Relaxed structures from a DFT study of these cases:
- a 2-atom Sn cluster on α-cristobalite SiO2(101) with 4.9 single silanols per nm²
- a single Sn adatom on α-cristobalite SiO2(101) with 4.9 single silanols per nm²
- a 3-atom Sn cluster on α-cristobalite SiO2(101) with 4.9 single silanols per nm²
- a 4-atom Sn cluster on α-cristobalite SiO2(101) with 4.9 single silanols per nm²
- a 5-atom Sn cluster on α-cristobalite SiO2(101) with 4.9 single silanols per nm²
- a 6-atom Sn cluster on α-cristobalite SiO2(101) with 4.9 single silanols per nm²

They can include metastable forms and reference structures, such as a clean host or a free molecule. Learned potentials proposed many of the starting structures, and made any amorphous part.

A slab (H16O64Si32Sn5), relaxed in PBEsol with the first 40 atoms held:
117
Lattice="12.8567 0 0 -2.0524 12.6918 0 0 0 26.8" pbc="T T F"
H 7.08 2.814 2
H 3.353 5.987 2
H -0.375 9.16 2
H 8.755 12.333 2
H 1.73 0.184 2.474
H 10.859 3.357 2.474
H 7.132 6.53 2.474
H 3.405 9.703 2.474
O 5.86 1.102 3.332
O 2.133 4.275 3.332
O 11.262 7.448 3.332
O 7.535 10.621 3.332
Si 6.589 2.542 3.355
Si 2.862 5.715 3.355
Si -0.866 8.888 3.355
Si 8.264 12.061 3.355
Si 2.254 0.294 3.843
O 9.267 0.518 3.774
Si 11.383 3.467 3.843
O 5.539 3.691 3.774
Si 7.656 6.64 3.843
O 1.812 6.864 3.774
Si 3.929 9.813 3.843
O 10.941 10.037 3.774
O 0 2.816 3.898
O 9.129 5.989 3.898
O 5.402 9.162 3.898
O 1.675 12.335 3.898
Si 5.232 0.017 4.345
O 2.383 1.84 4.29
Si 1.505 3.19 4.345
O 11.512 5.013 4.29
Si 10.634 6.363 4.345
O 7.785 8.186 4.29
Si 6.907 9.536 4.345
O 4.058 11.359 4.29
O 7.806 2.578 4.414
O 4.078 5.75 4.414
O 0.351 8.923 4.414
O 9.48 12.096 4.414
Si 9.108 1.719 4.869
O 10.415 2.675 4.882
Si 5.376 4.893 4.862
O 6.689 5.842 4.882
Si 1.655 8.065 4.865
O 2.959 9.025 4.879
Si 10.78 11.236 4.869
O -0.768 12.191 4.88
O 5.242 0.638 5.848
O 1.526 3.831 5.83
O 6.958 10.181 5.827
O 10.673 6.963 5.851
O 8.917 1.175 6.391
O 5.129 4.344 6.37
O 1.486 7.491 6.372
O 10.568 10.678 6.38
O 5.521 8.463 7.215
Si 4.594 0.397 7.313
O 0.104 2.138 7.267
Si 0.867 3.575 7.282
O 9.221 5.316 7.326
Si 10.038 6.723 7.32
Si 6.289 9.895 7.266
O 1.725 11.686 7.301
O -0.169 4.772 7.623
O 9.014 7.943 7.627
O 5.24 11.089 7.593
O 3.605 1.625 7.683
Si 9.39 1.352 7.939
Si 5.653 4.524 7.897
Si 1.962 7.707 7.916
Si 11.054 10.861 7.926
O 7.113 3.844 8.046
O -0.334 10.22 8.137
O 10.872 0.758 8.184
O 3.443 7.102 8.182
O 5.818 6.078 8.333
O 2.081 9.275 8.302
O -1.672 12.421 8.343
O 5.77 0.386 8.439
Si 12.426 1.129 8.435
O 9.469 2.902 8.414
O 2.038 3.623 8.402
Si 8.624 4.288 8.431
Si 4.996 7.475 8.405
O 7.438 9.934 8.41
Si 1.202 10.63 8.432
O 11.186 6.741 8.463
Si 3.345 2.765 8.814
Si -0.328 5.88 8.815
Si 8.753 9.053 8.784
Si 5.036 12.192 8.766
O 8.364 0.502 8.879
O 4.634 3.755 8.904
O 0.917 6.921 8.864
O 10.014 10.069 8.896
O 5.26 8.23 9.842
O -0.215 1.843 9.892
O 8.735 5.061 9.869
O 1.343 11.272 9.923
H 6.196 8.19 10.143
H 0.71 1.856 10.217
O 8.358 8.309 10.189
H 4.961 10.46 10.204
O 4.748 11.417 10.187
O 2.938 2.13 10.261
H -0.602 4.204 10.269
O -0.45 5.166 10.266
H 8.71 7.404 10.303
H 2.241 11.282 10.306
H 3.566 1.529 10.708
H 8.507 4.515 10.653
Sn 6.347 2.911 11.923
Sn 8.964 1.846 12.007
Sn 5.732 0.244 12.556
Sn 7.84 0.741 14.332
Sn 6.657 3.257 14.686

A slab (H16O64Si32Sn5), relaxed in rev-vdW-DF2 with the first 40 atoms held:
117
Lattice="12.8567 0 0 -2.0524 12.6918 0 0 0 26.8" pbc="T T F"
H 7.08 2.814 2
H 3.353 5.987 2
H -0.375 9.16 2
H 8.755 12.333 2
H 1.73 0.184 2.474
H 10.859 3.357 2.474
H 7.132 6.53 2.474
H 3.405 9.703 2.474
O 5.86 1.102 3.332
O 2.133 4.275 3.332
O 11.262 7.448 3.332
O 7.535 10.621 3.332
Si 6.589 2.542 3.355
Si 2.862 5.715 3.355
Si -0.866 8.888 3.355
Si 8.264 12.061 3.355
Si 2.254 0.294 3.843
O 9.267 0.518 3.774
Si 11.383 3.467 3.843
O 5.539 3.691 3.774
Si 7.656 6.64 3.843
O 1.812 6.864 3.774
Si 3.929 9.813 3.843
O 10.941 10.037 3.774
O 0 2.816 3.898
O 9.129 5.989 3.898
O 5.402 9.162 3.898
O 1.675 12.335 3.898
Si 5.232 0.017 4.345
O 2.383 1.84 4.29
Si 1.505 3.19 4.345
O 11.512 5.013 4.29
Si 10.634 6.363 4.345
O 7.785 8.186 4.29
Si 6.907 9.536 4.345
O 4.058 11.359 4.29
O 7.806 2.578 4.414
O 4.078 5.75 4.414
O 0.351 8.923 4.414
O 9.48 12.096 4.414
Si 9.106 1.716 4.872
O 10.416 2.675 4.893
Si 5.375 4.889 4.867
O 6.69 5.842 4.893
Si 1.653 8.061 4.87
O 2.961 9.024 4.889
Si 10.778 11.233 4.873
O -0.766 12.191 4.891
O 5.247 0.649 5.848
O 1.522 3.841 5.832
O 10.675 6.985 5.847
O 6.957 10.186 5.831
O 8.904 1.147 6.385
O 5.126 4.315 6.367
O 1.472 7.469 6.372
O 10.552 10.655 6.376
O 5.538 8.454 7.231
Si 4.599 0.399 7.315
O 0.124 2.128 7.277
Si 0.873 3.577 7.292
O 9.248 5.305 7.306
Si 10.039 6.732 7.316
Si 6.292 9.898 7.276
O 1.755 11.67 7.303
O -0.178 4.763 7.65
O 8.995 7.937 7.64
O 5.231 11.084 7.611
O 3.587 1.613 7.686
Si 9.416 1.319 7.924
Si 5.685 4.487 7.886
Si 1.983 7.674 7.909
Si 11.082 10.829 7.91
O 7.149 3.797 8.008
O 10.897 0.693 8.13
O 3.463 7.037 8.134
O -0.306 10.163 8.074
O 5.867 6.047 8.309
O 2.131 9.247 8.289
O -1.615 12.395 8.318
O 5.78 0.407 8.444
Si 12.446 1.085 8.417
O 9.529 2.877 8.381
O 2.053 3.634 8.408
Si 8.661 4.254 8.399
Si 5.012 7.429 8.394
O 7.444 9.944 8.425
Si 1.222 10.59 8.41
O 11.193 6.762 8.461
Si 3.356 2.762 8.822
Si -0.331 5.888 8.831
Si 8.761 9.059 8.799
Si 5.04 12.201 8.779
O 8.385 0.495 8.886
O 4.668 3.727 8.908
O 0.936 6.908 8.878
O 10.042 10.057 8.899
O 8.762 5.017 9.847
O -0.252 1.775 9.898
O 5.226 8.151 9.858
O 1.308 11.218 9.916
H 6.14 8.099 10.207
O 8.38 8.333 10.22
O 4.748 11.445 10.213
H 0.652 1.779 10.27
O 2.955 2.132 10.277
H -0.672 4.244 10.321
O -0.47 5.195 10.295
H 4.989 10.499 10.264
H 2.179 11.208 10.35
H 8.793 7.466 10.389
H 8.527 4.478 10.631
H 3.612 1.596 10.761
Sn 9.034 1.801 12.05
Sn 6.402 2.923 11.979
Sn 5.714 0.252 12.649
Sn 7.877 0.732 14.412
Sn 6.728 3.3 14.768

A slab (H16O64Si32Sn6), relaxed in r2SCAN+rVV10 with the first 40 atoms held:
118
Lattice="12.8567 0 0 -2.0524 12.6918 0 0 0 26.8" pbc="T T F"
H 7.08 2.814 2
H 3.353 5.987 2
H -0.375 9.16 2
H 8.755 12.333 2
H 1.73 0.184 2.474
H 10.859 3.357 2.474
H 7.132 6.53 2.474
H 3.405 9.703 2.474
O 5.86 1.102 3.332
O 2.133 4.275 3.332
O 11.262 7.448 3.332
O 7.535 10.621 3.332
Si 6.589 2.542 3.355
Si 2.862 5.715 3.355
Si -0.866 8.888 3.355
Si 8.264 12.061 3.355
Si 2.254 0.294 3.843
O 9.267 0.518 3.774
Si 11.383 3.467 3.843
O 5.539 3.691 3.774
Si 7.656 6.64 3.843
O 1.812 6.864 3.774
Si 3.929 9.813 3.843
O 10.941 10.037 3.774
O 0 2.816 3.898
O 9.129 5.989 3.898
O 5.402 9.162 3.898
O 1.675 12.335 3.898
Si 5.232 0.017 4.345
O 2.383 1.84 4.29
Si 1.505 3.19 4.345
O 11.512 5.013 4.29
Si 10.634 6.363 4.345
O 7.785 8.186 4.29
Si 6.907 9.536 4.345
O 4.058 11.359 4.29
O 7.806 2.578 4.414
O 4.078 5.75 4.414
O 0.351 8.923 4.414
O 9.48 12.096 4.414
Si 1.648 8.066 4.85
Si 9.105 1.719 4.855
O 10.408 2.675 4.865
Si 5.375 4.891 4.853
O 6.68 5.845 4.867
O 2.955 9.016 4.867
Si 10.78 11.24 4.851
O -0.773 12.193 4.865
O 5.266 0.651 5.828
O 1.554 3.834 5.82
O 10.641 6.99 5.834
O 6.943 10.154 5.835
O 5.158 4.32 6.349
O 1.421 7.5 6.345
O 8.918 1.147 6.354
O 10.582 10.68 6.352
O 0.103 2.131 7.192
Si 0.88 3.55 7.25
O 1.814 11.627 7.229
Si 4.622 0.369 7.277
O 9.209 5.327 7.281
Si 9.997 6.742 7.292
O 5.515 8.481 7.269
Si 6.305 9.898 7.293
O 3.576 1.55 7.627
O -0.158 4.739 7.584
O 5.283 11.102 7.631
O 8.996 7.952 7.662
Si 9.407 1.345 7.888
Si 5.653 4.488 7.881
Si 1.942 7.66 7.868
Si 11.095 10.88 7.874
O 3.412 7.02 8.02
O 10.887 0.738 8.107
O 7.125 3.865 8.069
O -0.291 10.245 8.062
O 9.519 2.908 8.282
O 5.768 6.043 8.312
O 2.066 9.212 8.308
O -1.631 12.44 8.278
O 5.783 0.395 8.402
Si 12.43 1.119 8.351
O 2.03 3.557 8.388
Si 8.653 4.269 8.383
O 11.183 6.736 8.397
Si 4.939 7.43 8.356
O 7.463 9.91 8.42
Si 1.25 10.606 8.359
Si -0.36 5.863 8.729
O 8.373 0.547 8.839
Si 3.345 2.688 8.758
O 4.62 3.682 8.834
O 0.92 6.843 8.824
Si 8.81 9.093 8.806
O 10.064 10.11 8.843
Si 5.055 12.231 8.773
O -0.218 1.86 9.794
O 5.126 8.173 9.793
O 1.411 11.334 9.811
O 8.742 4.926 9.867
H 0.668 1.784 10.175
O 2.994 1.984 10.183
H -0.45 4.158 10.186
O -0.642 5.106 10.154
H 9.618 5.062 10.243
O 4.741 11.527 10.203
H 3.364 1.108 10.342
O 8.719 8.454 10.289
H 2.197 11.103 10.321
H 8.09 7.74 10.429
H 5.157 10.675 10.374
H 4.924 7.643 10.584
Sn 2.555 5.617 12.093
Sn -0.654 9.178 12.096
Sn 5.227 5.011 12.247
Sn 1.982 8.538 12.444
Sn -0.13 6.407 12.714
Sn 4.456 7.504 13.451

A slab (H16O64Si32Sn6), relaxed in r2SCAN+rVV10 with the first 40 atoms held:
118
Lattice="12.8567 0 0 -2.0524 12.6918 0 0 0 26.8" pbc="T T F"
H 7.08 2.814 2
H 3.353 5.987 2
H -0.375 9.16 2
H 8.755 12.333 2
H 1.73 0.184 2.474
H 10.859 3.357 2.474
H 7.132 6.53 2.474
H 3.405 9.703 2.474
O 5.86 1.102 3.332
O 2.133 4.275 3.332
O 11.262 7.448 3.332
O 7.535 10.621 3.332
Si 6.589 2.542 3.355
Si 2.862 5.715 3.355
Si -0.866 8.888 3.355
Si 8.264 12.061 3.355
Si 2.254 0.294 3.843
O 9.267 0.518 3.774
Si 11.383 3.467 3.843
O 5.539 3.691 3.774
Si 7.656 6.64 3.843
O 1.812 6.864 3.774
Si 3.929 9.813 3.843
O 10.941 10.037 3.774
O 0 2.816 3.898
O 9.129 5.989 3.898
O 5.402 9.162 3.898
O 1.675 12.335 3.898
Si 5.232 0.017 4.345
O 2.383 1.84 4.29
Si 1.505 3.19 4.345
O 11.512 5.013 4.29
Si 10.634 6.363 4.345
O 7.785 8.186 4.29
Si 6.907 9.536 4.345
O 4.058 11.359 4.29
O 7.806 2.578 4.414
O 4.078 5.75 4.414
O 0.351 8.923 4.414
O 9.48 12.096 4.414
Si 10.778 11.24 4.846
Si 9.106 1.72 4.853
O 10.409 2.674 4.864
Si 5.377 4.893 4.857
O 6.681 5.847 4.865
Si 1.645 8.065 4.85
O 2.955 9.013 4.868
O -0.772 12.189 4.866
O 5.281 0.635 5.835
O 1.544 3.827 5.826
O 10.677 7.004 5.822
O 6.93 10.14 5.843
O 1.398 7.497 6.342
O 10.549 10.672 6.339
O 8.917 1.16 6.356
O 5.181 4.343 6.366
O 0.139 2.098 7.207
O 9.237 5.295 7.199
O 1.835 11.618 7.249
Si 4.657 0.353 7.295
Si 0.898 3.528 7.27
Si 10.016 6.714 7.257
O 5.51 8.479 7.313
Si 6.308 9.891 7.309
O 3.615 1.539 7.637
O -0.148 4.704 7.63
O 8.978 7.9 7.607
O 5.301 11.097 7.665
Si 9.423 1.355 7.883
Si 5.663 4.507 7.905
Si 1.912 7.641 7.867
Si 11.096 10.838 7.85
O 3.385 6.995 7.993
O -0.291 10.191 7.972
O 10.898 0.73 8.079
O 7.151 3.916 8.099
O 9.54 2.916 8.289
O 2.046 9.187 8.327
Si 1.233 10.587 8.341
O -1.638 12.389 8.286
O 5.816 0.371 8.42
Si 12.445 1.084 8.352
O 2.062 3.539 8.393
Si 8.694 4.288 8.355
O 5.746 6.059 8.364
O 11.174 6.718 8.385
Si 4.892 7.431 8.375
O 7.49 9.887 8.415
Si 8.819 9.035 8.749
O 8.392 0.579 8.846
Si 3.376 2.672 8.771
O 4.643 3.678 8.845
Si -0.379 5.839 8.762
O 0.902 6.827 8.836
O 10.086 10.03 8.819
Si 5.101 12.232 8.812
O -0.228 1.813 9.801
O 8.874 5.028 9.801
O 4.976 8.194 9.816
O 1.382 11.355 9.765
O 3.045 1.966 10.198
H 9.764 5 10.179
O -0.729 5.133 10.186
H 8.529 7.347 10.201
O 8.693 8.3 10.204
H 3.425 1.093 10.349
H 0.608 1.646 10.255
H -0.406 4.234 10.319
H 4.839 10.602 10.303
O 4.975 11.555 10.274
H 4.591 7.757 10.582
H 1.284 10.817 10.569
Sn -1.001 8.744 12.07
Sn 8.496 12.176 12.152
Sn 1.683 8.27 12.264
Sn -1.705 11.631 12.427
Sn 9.12 9.394 12.668
Sn 0.819 10.733 13.44

A slab (H16O64Si32Sn6), relaxed in r2SCAN+rVV10 with the first 40 atoms held:
118
Lattice="12.8567 0 0 -2.0524 12.6918 0 0 0 26.8" pbc="T T F"
H 7.08 2.814 2
H 3.353 5.987 2
H -0.375 9.16 2
H 8.755 12.333 2
H 1.73 0.184 2.474
H 10.859 3.357 2.474
H 7.132 6.53 2.474
H 3.405 9.703 2.474
O 5.86 1.102 3.332
O 2.133 4.275 3.332
O 11.262 7.448 3.332
O 7.535 10.621 3.332
Si 6.589 2.542 3.355
Si 2.862 5.715 3.355
Si -0.866 8.888 3.355
Si 8.264 12.061 3.355
Si 2.254 0.294 3.843
O 9.267 0.518 3.774
Si 11.383 3.467 3.843
O 5.539 3.691 3.774
Si 7.656 6.64 3.843
O 1.812 6.864 3.774
Si 3.929 9.813 3.843
O 10.941 10.037 3.774
O 0 2.816 3.898
O 9.129 5.989 3.898
O 5.402 9.162 3.898
O 1.675 12.335 3.898
Si 5.232 0.017 4.345
O 2.383 1.84 4.29
Si 1.505 3.19 4.345
O 11.512 5.013 4.29
Si 10.634 6.363 4.345
O 7.785 8.186 4.29
Si 6.907 9.536 4.345
O 4.058 11.359 4.29
O 7.806 2.578 4.414
O 4.078 5.75 4.414
O 0.351 8.923 4.414
O 9.48 12.096 4.414
Si 9.103 1.718 4.852
O 10.407 2.673 4.866
Si 5.379 4.892 4.852
O 6.68 5.849 4.865
Si 1.653 8.067 4.851
O 2.954 9.023 4.864
Si 10.779 11.238 4.853
O -0.775 12.194 4.864
O 5.272 0.664 5.818
O 1.499 3.816 5.838
O 10.647 7.004 5.824
O 6.926 10.187 5.821
O 8.892 1.135 6.342
O 5.19 4.315 6.35
O 10.592 10.653 6.347
O 1.479 7.5 6.356
Si 4.581 0.423 7.248
O 5.485 8.517 7.23
O 1.728 11.707 7.214
O 0.05 2.198 7.319
Si 0.854 3.602 7.303
O 9.203 5.345 7.261
Si 9.98 6.765 7.269
Si 6.257 9.942 7.263
O 3.567 1.638 7.559
O 8.963 7.975 7.603
O 5.232 11.141 7.606
O -0.128 4.835 7.659
Si 9.384 1.337 7.872
Si 5.676 4.521 7.882
Si 1.958 7.739 7.884
Si 11.07 10.875 7.88
O 10.847 0.697 8.084
O 7.146 3.91 8.126
O -0.313 10.264 8.129
O 9.523 2.903 8.24
O 3.422 7.118 8.159
O 2.084 9.306 8.248
O -1.665 12.442 8.24
O 5.788 6.088 8.258
O 5.727 0.433 8.391
Si 12.375 1.105 8.399
O 2.038 3.607 8.412
Si 8.694 4.28 8.382
O 11.145 6.8 8.39
Si 4.98 7.479 8.374
O 7.419 9.967 8.389
Si 1.227 10.669 8.36
Si 3.358 2.731 8.738
Si 8.741 9.106 8.745
Si 5.001 12.271 8.749
O 8.326 0.571 8.83
O 4.627 3.732 8.83
Si -0.375 5.981 8.781
O 0.9 6.98 8.844
O 10.02 10.091 8.831
O 5.233 8.166 9.831
O 1.449 11.372 9.817
O 12.484 1.696 9.903
O 8.91 4.93 9.858
O 3.08 1.959 10.145
H 3.331 1.029 10.2
H 9.789 4.828 10.245
O -0.725 5.358 10.237
H 6.141 8.117 10.166
O 8.376 8.406 10.17
H 2.343 11.301 10.181
O 4.641 11.567 10.172
H 0.498 1.766 10.309
H 8.865 7.62 10.43
H 5.109 10.762 10.414
H -0.01 5.026 10.796
Sn 2.828 5.819 11.456
Sn 5.107 4.344 12.399
Sn 1.857 3.518 12.88
Sn 4.394 7.435 13.265
Sn 1.292 6.733 13.742
Sn 3.461 5.066 14.682

A slab (H16O64Si32Sn6), relaxed in r2SCAN+rVV10 with the first 40 atoms held:
118
Lattice="12.8567 0 0 -2.0524 12.6918 0 0 0 26.8" pbc="T T F"
H 7.08 2.814 2
H 3.353 5.987 2
H -0.375 9.16 2
H 8.755 12.333 2
H 1.73 0.184 2.474
H 10.859 3.357 2.474
H 7.132 6.53 2.474
H 3.405 9.703 2.474
O 5.86 1.102 3.332
O 2.133 4.275 3.332
O 11.262 7.448 3.332
O 7.535 10.621 3.332
Si 6.589 2.542 3.355
Si 2.862 5.715 3.355
Si -0.866 8.888 3.355
Si 8.264 12.061 3.355
Si 2.254 0.294 3.843
O 9.267 0.518 3.774
Si 11.383 3.467 3.843
O 5.539 3.691 3.774
Si 7.656 6.64 3.843
O 1.812 6.864 3.774
Si 3.929 9.813 3.843
O 10.941 10.037 3.774
O 0 2.816 3.898
O 9.129 5.989 3.898
O 5.402 9.162 3.898
O 1.675 12.335 3.898
Si 5.232 0.017 4.345
O 2.383 1.84 4.29
Si 1.505 3.19 4.345
O 11.512 5.013 4.29
Si 10.634 6.363 4.345
O 7.785 8.186 4.29
Si 6.907 9.536 4.345
O 4.058 11.359 4.29
O 7.806 2.578 4.414
O 4.078 5.75 4.414
O 0.351 8.923 4.414
O 9.48 12.096 4.414
Si 1.647 8.065 4.85
Si 10.782 11.239 4.849
Si 9.104 1.716 4.852
O 10.406 2.675 4.865
Si 5.379 4.894 4.854
O 6.681 5.848 4.866
O 2.954 9.016 4.867
O -0.774 12.197 4.864
O 5.271 0.664 5.821
O 1.524 3.83 5.828
O 10.638 6.995 5.832
O 6.937 10.16 5.833
O 8.911 1.117 6.34
O 1.408 7.498 6.342
O 10.61 10.656 6.343
O 5.193 4.332 6.359
O 0.042 2.186 7.238
O 1.798 11.652 7.218
Si 4.607 0.391 7.259
Si 0.853 3.585 7.272
O 9.196 5.365 7.3
Si 9.987 6.779 7.291
O 5.485 8.507 7.263
Si 6.282 9.918 7.285
O 3.559 1.575 7.591
O -0.141 4.805 7.628
O 8.993 8 7.642
O 5.263 11.131 7.609
Si 9.399 1.332 7.87
Si 5.659 4.519 7.899
Si 1.938 7.682 7.859
Si -1.749 10.89 7.866
O 3.401 7.023 7.998
O 10.869 0.712 8.111
O 7.133 3.913 8.148
O -0.282 10.267 8.116
O 9.521 2.904 8.208
O -1.623 12.461 8.216
O 5.754 6.075 8.331
O 2.092 9.24 8.262
O 5.759 0.424 8.395
Si 12.408 1.117 8.36
O 2.016 3.563 8.4
Si 8.686 4.272 8.388
O 11.164 6.796 8.403
Si 4.916 7.458 8.359
O 7.434 9.943 8.419
Si 1.269 10.625 8.362
Si 3.34 2.699 8.737
O 8.35 0.567 8.836
O 4.609 3.697 8.82
Si -0.373 5.936 8.764
O 0.908 6.919 8.846
Si 8.785 9.135 8.788
O 10.055 10.139 8.829
Si 5.031 12.254 8.754
O -0.247 1.767 9.839
O 5.047 8.229 9.785
O 1.49 11.327 9.819
O 8.896 4.857 9.893
H 0.645 1.715 10.204
O 3.035 1.964 10.163
H 9.806 4.905 10.216
O -0.737 5.255 10.198
H 2.388 11.272 10.177
O 4.684 11.537 10.173
H 3.341 1.053 10.256
O 8.539 8.491 10.253
H 5.102 10.686 10.352
H -0.216 4.5 10.487
H 5.148 7.69 10.583
H 9.286 8.09 10.701
Sn 3.544 5.37 11.84
Sn 6.473 5.31 11.889
Sn 5.461 2.749 12.62
Sn 5.274 7.316 13.664
Sn 4.403 4.661 14.506
Sn 7.264 4.985 14.634

A slab (H16O64Si32Sn6), relaxed in r2SCAN+rVV10 with the first 40 atoms held:
118
Lattice="12.8567 0 0 -2.0524 12.6918 0 0 0 26.8" pbc="T T F"
H 7.08 2.814 2
H 3.353 5.987 2
H -0.375 9.16 2
H 8.755 12.333 2
H 1.73 0.184 2.474
H 10.859 3.357 2.474
H 7.132 6.53 2.474
H 3.405 9.703 2.474
O 5.86 1.102 3.332
O 2.133 4.275 3.332
O 11.262 7.448 3.332
O 7.535 10.621 3.332
Si 6.589 2.542 3.355
Si 2.862 5.715 3.355
Si -0.866 8.888 3.355
Si 8.264 12.061 3.355
Si 2.254 0.294 3.843
O 9.267 0.518 3.774
Si 11.383 3.467 3.843
O 5.539 3.691 3.774
Si 7.656 6.64 3.843
O 1.812 6.864 3.774
Si 3.929 9.813 3.843
O 10.941 10.037 3.774
O 0 2.816 3.898
O 9.129 5.989 3.898
O 5.402 9.162 3.898
O 1.675 12.335 3.898
Si 5.232 0.017 4.345
O 2.383 1.84 4.29
Si 1.505 3.19 4.345
O 11.512 5.013 4.29
Si 10.634 6.363 4.345
O 7.785 8.186 4.29
Si 6.907 9.536 4.345
O 4.058 11.359 4.29
O 7.806 2.578 4.414
O 4.078 5.75 4.414
O 0.351 8.923 4.414
O 9.48 12.096 4.414
Si 9.102 1.721 4.849
Si 10.778 11.24 4.849
O 10.411 2.67 4.866
Si 5.379 4.892 4.853
O 6.681 5.849 4.864
Si 1.647 8.064 4.855
O 2.953 9.016 4.866
O -0.772 12.189 4.868
O 5.262 0.639 5.833
O 1.545 3.807 5.836
O 10.697 7.01 5.817
O 6.924 10.151 5.842
O 8.875 1.163 6.347
O 5.201 4.317 6.35
O 10.553 10.676 6.346
O 1.421 7.5 6.353
O 9.287 5.252 7.162
Si 10.035 6.685 7.241
Si 4.641 0.376 7.297
O 0.177 2.095 7.276
Si 0.937 3.527 7.303
O 5.465 8.491 7.266
Si 6.272 9.891 7.295
O 1.821 11.637 7.278
O 8.964 7.847 7.584
O 3.612 1.564 7.657
O -0.114 4.707 7.652
O 5.296 11.111 7.681
Si 9.431 1.331 7.856
Si 5.702 4.521 7.878
Si 1.927 7.658 7.884
Si 11.07 10.82 7.871
O 10.898 0.674 7.966
O 3.394 7.012 8.043
O -0.31 10.191 8.018
O 7.186 3.915 8.085
O 9.566 2.885 8.292
Si 8.734 4.266 8.332
O 5.81 6.087 8.265
O 2.046 9.211 8.323
O 5.817 0.393 8.404
Si 12.415 1.068 8.361
O 2.103 3.558 8.418
O 11.175 6.706 8.385
Si 4.915 7.429 8.368
O 7.448 9.829 8.416
Si 1.218 10.597 8.359
O -1.685 12.356 8.358
Si 8.784 8.982 8.715
Si 3.429 2.704 8.805
O 4.681 3.729 8.835
Si -0.361 5.85 8.771
O 0.898 6.861 8.847
O 10.051 9.972 8.805
Si 5.096 12.262 8.811
O 8.429 0.552 8.851
O 12.542 1.833 9.789
O 8.945 5.04 9.763
O 1.38 11.357 9.795
O 4.967 8.076 9.855
H 9.832 4.966 10.144
H 8.659 7.217 10.096
O 8.57 8.185 10.15
O -0.724 5.159 10.201
H 5.812 8.362 10.213
H 3.263 1.067 10.308
O 3.263 2.029 10.261
O 4.966 11.639 10.3
H -0.313 4.307 10.388
H 4.136 11.206 10.52
H 12.399 1.306 10.591
H 0.907 10.98 10.556
Sn 8.322 11.68 11.731
Sn -0.87 8.878 11.902
Sn 9.172 9.039 12.461
Sn -1.74 11.583 12.79
Sn 11.402 0.987 13.378
Sn 0.732 10.491 13.523

A slab (H16O64Si32Sn6), relaxed in r2SCAN+rVV10 with the first 40 atoms held:
118
Lattice="12.8567 0 0 -2.0524 12.6918 0 0 0 26.8" pbc="T T F"
H 7.08 2.814 2
H 3.353 5.987 2
H -0.375 9.16 2
H 8.755 12.333 2
H 1.73 0.184 2.474
H 10.859 3.357 2.474
H 7.132 6.53 2.474
H 3.405 9.703 2.474
O 5.86 1.102 3.332
O 2.133 4.275 3.332
O 11.262 7.448 3.332
O 7.535 10.621 3.332
Si 6.589 2.542 3.355
Si 2.862 5.715 3.355
Si -0.866 8.888 3.355
Si 8.264 12.061 3.355
Si 2.254 0.294 3.843
O 9.267 0.518 3.774
Si 11.383 3.467 3.843
O 5.539 3.691 3.774
Si 7.656 6.64 3.843
O 1.812 6.864 3.774
Si 3.929 9.813 3.843
O 10.941 10.037 3.774
O 0 2.816 3.898
O 9.129 5.989 3.898
O 5.402 9.162 3.898
O 1.675 12.335 3.898
Si 5.232 0.017 4.345
O 2.383 1.84 4.29
Si 1.505 3.19 4.345
O 11.512 5.013 4.29
Si 10.634 6.363 4.345
O 7.785 8.186 4.29
Si 6.907 9.536 4.345
O 4.058 11.359 4.29
O 7.806 2.578 4.414
O 4.078 5.75 4.414
O 0.351 8.923 4.414
O 9.48 12.096 4.414
Si 9.107 1.721 4.85
O 10.409 2.678 4.864
Si 5.377 4.89 4.851
O 6.678 5.849 4.865
Si 1.651 8.066 4.856
O 2.954 9.021 4.866
Si 10.776 11.238 4.851
O -0.773 12.188 4.867
O 5.258 0.643 5.832
O 1.541 3.83 5.824
O 10.665 7.01 5.821
O 6.895 10.18 5.826
O 8.936 1.149 6.349
O 5.185 4.286 6.336
O 10.547 10.668 6.345
O 1.466 7.507 6.362
O 0.127 2.132 7.24
O 9.177 5.356 7.211
Si 4.609 0.401 7.287
Si 0.881 3.566 7.267
Si 9.984 6.758 7.256
O 5.46 8.55 7.298
Si 6.248 9.968 7.288
O 1.776 11.67 7.268
O 3.583 1.608 7.613
O -0.16 4.755 7.597
O 8.98 7.973 7.596
O 5.252 11.181 7.654
Si 9.429 1.383 7.875
Si 5.674 4.508 7.864
Si 1.928 7.694 7.905
Si 11.056 10.848 7.87
O -0.334 10.198 8.04
O 10.895 0.757 8.122
O 7.146 3.898 8.11
O 9.56 2.954 8.229
O 5.789 6.083 8.194
O 3.401 7.082 8.151
O 2.027 9.251 8.33
O -1.653 12.403 8.28
O 5.758 0.431 8.421
Si 12.444 1.105 8.38
O 2.038 3.602 8.398
Si 8.686 4.305 8.351
O 11.14 6.74 8.389
Si 4.954 7.45 8.377
O 7.442 9.978 8.378
Si 1.19 10.634 8.365
Si -0.394 5.88 8.74
Si 8.736 9.09 8.744
O 8.371 0.64 8.833
Si 3.36 2.737 8.756
O 4.629 3.74 8.832
O 0.872 6.883 8.828
O 10.026 10.068 8.848
Si 5.063 12.319 8.806
O -0.188 1.793 9.841
O 8.891 4.998 9.814
O 1.359 11.407 9.788
O 5.171 8.022 9.888
H 0.707 1.73 10.203
O 3.017 2.03 10.181
H 9.778 4.927 10.19
O -0.722 5.152 10.162
H 6.081 8.22 10.156
O 8.355 8.365 10.152
H -0.352 4.272 10.305
H 8.724 7.49 10.317
O 4.971 11.698 10.291
H 3.456 1.194 10.374
H 4.191 11.196 10.549
H 0.877 11.048 10.555
Sn -1.215 8.793 11.682
Sn 3.447 5.939 12.127
Sn 3.513 8.787 12.326
Sn 1.003 7.132 12.529
Sn -1.268 11.409 12.782
Sn 1.052 10.009 13.269
